Relaxed structures: Fm-3m PbF2(111) on F-43m InP(111)B

4 cells of PbF2(111) on 4 of InP(111)B, with [01-1] along [10-1]; the film is strained by −0.1% and −0.1% in the plane and +0.2% along its normal. The learned potential PET-MAD placed the film on the substrate, for up to three pairs of terminations. DFT then relaxed up to 6 Å on each side of the interface, with the rest of the substrate held and the rest of the film rigid, and the same atoms of each slab alone.

The interface (48 F, 28 In, 28 P and 24 Pb atoms), relaxed in r2SCAN+rVV10:
128
Lattice="8.3241 0 0 -4.162 7.2089 0 0 0 56" pbc="T T F"
In 4.173 2.575 6.993
In -2.222 5.916 6.992
In 2.248 5.921 6.991
P 0.015 0.289 7.109
P -1.818 3.456 7.108
P 1.844 3.461 7.105
P 0.013 7.205 7.177
In 0.009 0.018 9.697
In -2.058 3.595 9.697
In 2.071 3.595 9.694
In 0.01 7.208 9.787
P 2.083 1.206 10.585
P 6.259 1.204 10.585
P 0.007 4.796 10.585
P 4.169 4.805 10.566
In 2.081 1.202 13.125
In 6.243 1.202 13.125
In 0 4.806 13.125
In 4.162 4.806 13.125
P 0 2.403 13.975
P 4.162 2.403 13.975
P -2.081 6.007 13.975
P 2.081 6.007 13.975
In 0 2.403 16.523
In 4.162 2.403 16.523
In -2.081 6.007 16.523
In 2.081 6.007 16.523
P 0 0 17.373
P 4.162 0 17.373
P -2.081 3.604 17.373
P 2.081 3.604 17.373
In 0 0 19.922
In 4.162 0 19.922
In -2.081 3.604 19.922
In 2.081 3.604 19.922
P 2.081 1.202 20.771
P 6.243 1.202 20.771
P 0 4.806 20.771
P 4.162 4.806 20.771
In 2.081 1.202 23.32
In 6.243 1.202 23.32
In 0 4.806 23.32
In 4.162 4.806 23.32
P -0.006 2.41 24.098
P 4.17 2.408 24.127
P -2.077 5.997 24.097
P 2.068 6 24.33
In -0.11 2.463 26.614
In -2.088 5.887 26.612
In 4.243 2.465 26.658
In 1.996 5.972 27.004
P 0.039 0.024 27.474
P 4.005 0.095 27.641
P 2.077 3.439 27.649
P -2.079 3.608 27.721
In 1.886 1.096 28.882
F 0.421 2.127 30.262
F -2.105 6.511 30.26
F 4.236 2.443 30.465
F 2.171 6.061 30.604
Pb -2.059 3.619 30.777
Pb 4.3 0.047 31.248
Pb 2.192 3.705 31.243
Pb 4.131 7.186 31.412
F 6.339 1.416 32.006
F 0.049 4.832 32.019
F 4.398 4.778 32.005
F 2.193 1.267 32.147
F 4.292 0.065 33.704
F 2.203 3.679 33.704
F 0.108 0.058 33.82
F -1.974 3.662 33.911
Pb 2.203 1.269 34.6
Pb 6.347 1.31 34.641
Pb 0.081 4.849 34.575
Pb 4.311 4.836 34.642
F 0.115 2.465 35.476
F 4.277 2.465 35.476
F -1.966 6.069 35.476
F 2.196 6.069 35.476
F 2.196 1.263 37.181
F 6.358 1.263 37.181
F 0.115 4.868 37.181
F 4.277 4.868 37.181
Pb 0.115 2.465 38.033
Pb 4.277 2.465 38.033
Pb -1.966 6.069 38.033
Pb 2.196 6.069 38.033
F 0.115 0.062 38.886
F 4.277 0.062 38.886
F -1.966 3.666 38.886
F 2.196 3.666 38.886
F 0.115 2.465 40.591
F 4.277 2.465 40.591
F -1.966 6.069 40.591
F 2.196 6.069 40.591
Pb 0.115 0.062 41.444
Pb 4.277 0.062 41.444
Pb -1.966 3.666 41.444
Pb 2.196 3.666 41.444
F 2.196 1.263 42.297
F 6.358 1.263 42.297
F 0.115 4.868 42.297
F 4.277 4.868 42.297
F 0.115 0.062 44.002
F 4.277 0.062 44.002
F -1.966 3.666 44.002
F 2.196 3.666 44.002
Pb 2.191 1.262 44.872
Pb 6.354 1.262 44.872
Pb 0.11 4.867 44.872
Pb 4.272 4.867 44.872
F 0.113 2.468 45.8
F 4.275 2.468 45.8
F -1.968 6.072 45.8
F 2.194 6.072 45.8
F 2.189 1.266 47.335
F 6.351 1.266 47.335
F 0.109 4.87 47.335
F 4.27 4.87 47.335
Pb 0.107 2.462 48.264
Pb 4.269 2.462 48.264
Pb -1.974 6.067 48.264
Pb 2.188 6.067 48.264
F 0.108 0.064 48.934
F 4.27 0.064 48.934
F -1.973 3.669 48.934
F 2.189 3.669 48.934

The strained slab of Fm-3m PbF2(111) alone (48 F and 24 Pb atoms), relaxed in r2SCAN+rVV10:
72
Lattice="8.3241 0 0 -4.162 7.2089 0 0 0 32" pbc="T T F"
F 0.104 2.453 6.852
F 4.265 2.454 6.851
F -1.978 6.06 6.851
F 2.185 6.059 6.851
Pb 0.102 0.05 7.509
Pb 4.264 0.051 7.507
Pb -1.979 3.655 7.508
Pb 2.183 3.655 7.508
F 2.185 1.252 8.421
F 6.348 1.251 8.421
F 0.105 4.857 8.42
F 4.266 4.856 8.421
F 0.103 0.048 9.949
F 4.265 0.049 9.947
F -1.978 3.653 9.948
F 2.184 3.652 9.948
Pb 2.184 1.25 10.877
Pb 6.345 1.25 10.877
Pb 0.102 4.855 10.876
Pb 4.264 4.854 10.877
F 0.103 2.45 11.737
F 4.265 2.45 11.737
F -1.978 6.055 11.737
F 2.184 6.055 11.737
F 2.184 1.249 13.442
F 6.346 1.249 13.442
F 0.103 4.854 13.442
F 4.265 4.854 13.442
Pb 0.103 2.45 14.295
Pb 4.265 2.45 14.295
Pb -1.978 6.055 14.295
Pb 2.184 6.055 14.295
F 0.103 0.048 15.148
F 4.265 0.048 15.148
F -1.978 3.652 15.148
F 2.184 3.652 15.148
F 0.103 2.45 16.853
F 4.265 2.45 16.853
F -1.978 6.055 16.853
F 2.184 6.055 16.853
Pb 0.103 0.048 17.705
Pb 4.265 0.048 17.705
Pb -1.978 3.652 17.705
Pb 2.184 3.652 17.705
F 2.184 1.249 18.558
F 6.346 1.249 18.558
F 0.103 4.854 18.558
F 4.265 4.854 18.558
F 0.103 0.048 20.263
F 4.265 0.048 20.263
F -1.978 3.652 20.263
F 2.184 3.652 20.263
Pb 2.18 1.248 21.134
Pb 6.342 1.248 21.134
Pb 0.099 4.852 21.134
Pb 4.261 4.852 21.134
F 0.102 2.453 22.061
F 4.264 2.453 22.061
F -1.979 6.058 22.061
F 2.183 6.058 22.061
F 2.178 1.252 23.596
F 6.34 1.252 23.596
F 0.097 4.856 23.596
F 4.259 4.856 23.596
Pb 0.095 2.448 24.526
Pb 4.257 2.448 24.526
Pb -1.986 6.052 24.526
Pb 2.176 6.052 24.526
F 0.097 0.05 25.195
F 4.259 0.05 25.195
F -1.984 3.655 25.195
F 2.178 3.655 25.195

The interface (48 F, 28 In, 28 P and 24 Pb atoms), relaxed in r2SCAN+rVV10:
128
Lattice="8.3241 0 0 -4.162 7.2089 0 0 0 57.6" pbc="T T F"
P -2.079 6.01 6.749
In -2.077 3.839 8.317
In -3.952 7.098 8.323
In -0.203 7.091 8.324
P 6.247 1.202 8.907
In 2.088 3.614 9.208
P 2.087 1.191 9.498
P -0.014 4.817 9.497
P 4.189 4.822 9.499
In 6.242 1.203 11.687
In 2.081 1.203 12.023
In 0.002 4.806 12.023
In 4.161 4.806 12.024
P 0 2.403 12.783
P 4.162 2.403 12.783
P -2.081 6.007 12.783
P 2.081 6.007 12.783
In 0 2.403 15.332
In 4.162 2.403 15.332
In -2.081 6.007 15.332
In 2.081 6.007 15.332
P 0 0 16.182
P 4.162 0 16.182
P -2.081 3.604 16.182
P 2.081 3.604 16.182
In 0 0 18.73
In 4.162 0 18.73
In -2.081 3.604 18.73
In 2.081 3.604 18.73
P 2.081 1.202 19.58
P 6.243 1.202 19.58
P 0 4.806 19.58
P 4.162 4.806 19.58
In 2.081 1.202 22.129
In 6.243 1.202 22.129
In 0 4.806 22.129
In 4.162 4.806 22.129
P 0 2.403 22.978
P 4.162 2.403 22.978
P -2.081 6.007 22.978
P 2.081 6.007 22.978
In -0.015 2.391 25.525
In 4.151 2.411 25.541
In -2.104 6.018 25.525
In 2.084 6.025 25.524
P 8.317 0.003 26.327
P -2.059 3.628 26.402
P 2.035 3.63 26.393
P -0.011 7.178 26.395
In 8.314 0.004 28.863
In 4.147 0.466 28.909
In 2.461 3.386 28.902
In 5.833 3.385 28.914
P 1.989 1.172 29.933
P 6.31 1.163 29.934
P 4.141 4.901 29.936
F -2.124 6.023 32.339
F 2.033 6.02 32.346
F -0.042 2.423 32.36
F 4.114 2.417 32.381
Pb 2.036 1.215 33.127
Pb 6.197 1.22 33.127
Pb 4.122 4.822 33.127
Pb -0.045 4.821 33.156
F 8.274 0.021 34.021
F 2.012 3.634 34.019
F 6.225 3.632 34.022
F -0.044 7.198 34.016
F 6.183 1.229 35.649
F -0.041 4.825 35.555
F 2.043 1.228 35.652
F 4.118 4.813 35.652
Pb 4.113 0.028 36.508
Pb 8.277 0.022 36.513
Pb 2.042 3.621 36.511
Pb 6.193 3.623 36.511
F -0.047 2.425 37.367
F 4.115 2.425 37.367
F -2.128 6.029 37.367
F 2.034 6.029 37.367
F 4.115 0.022 39.072
F 8.277 0.022 39.072
F 2.034 3.626 39.072
F 6.196 3.626 39.072
Pb -0.047 2.425 39.925
Pb 4.115 2.425 39.925
Pb -2.128 6.029 39.925
Pb 2.034 6.029 39.925
F 2.034 1.223 40.777
F 6.196 1.223 40.777
F -0.047 4.827 40.777
F 4.115 4.827 40.777
F -0.047 2.425 42.483
F 4.115 2.425 42.483
F -2.128 6.029 42.483
F 2.034 6.029 42.483
Pb 2.034 1.223 43.335
Pb 6.196 1.223 43.335
Pb -0.047 4.827 43.335
Pb 4.115 4.827 43.335
F 4.115 0.022 44.188
F 8.277 0.022 44.188
F 2.034 3.626 44.188
F 6.196 3.626 44.188
F 2.034 1.223 45.893
F 6.196 1.223 45.893
F -0.047 4.827 45.893
F 4.115 4.827 45.893
Pb 4.112 0.025 46.764
Pb 8.274 0.025 46.764
Pb 2.031 3.629 46.764
Pb 6.193 3.629 46.764
F -0.045 2.427 47.691
F 4.117 2.427 47.691
F -2.126 6.032 47.691
F 2.036 6.032 47.691
F 4.114 0.028 49.226
F 8.276 0.028 49.226
F 2.033 3.633 49.226
F 6.195 3.633 49.226
Pb -0.053 2.43 50.155
Pb 4.109 2.43 50.155
Pb -2.134 6.035 50.155
Pb 2.028 6.035 50.155
F 2.033 1.23 50.825
F 6.195 1.23 50.825
F -0.048 4.834 50.825
F 4.114 4.834 50.825
